Relaxed structures from a DFT study of a free-standing 1.35 nm thick (110) film of W (Im-3m); 6 atomic layers

They can include metastable forms, forms that only their symmetry keeps from distorting, and reference structures, such as a clean host or a free molecule. Many lattices were held, and may come from another functional.

A film (6 W atoms), relaxed in PBEsol:
6
Lattice="2.7477 0 0 -0.9159 2.5906 0 0 0 26.2" pbc="T T F"
W 0.916 1.295 7.617
W 0 0 9.757
W 0.916 1.295 11.989
W 0 0 14.211
W 0.916 1.295 16.443
W 0 0 18.583

A film (6 W atoms), relaxed in r2SCAN:
6
Lattice="2.7477 0 0 -0.9159 2.5906 0 0 0 26.2" pbc="T T F"
W 0.916 1.295 7.567
W 0 0 9.727
W 0.916 1.295 11.981
W 0 0 14.219
W 0.916 1.295 16.473
W 0 0 18.633
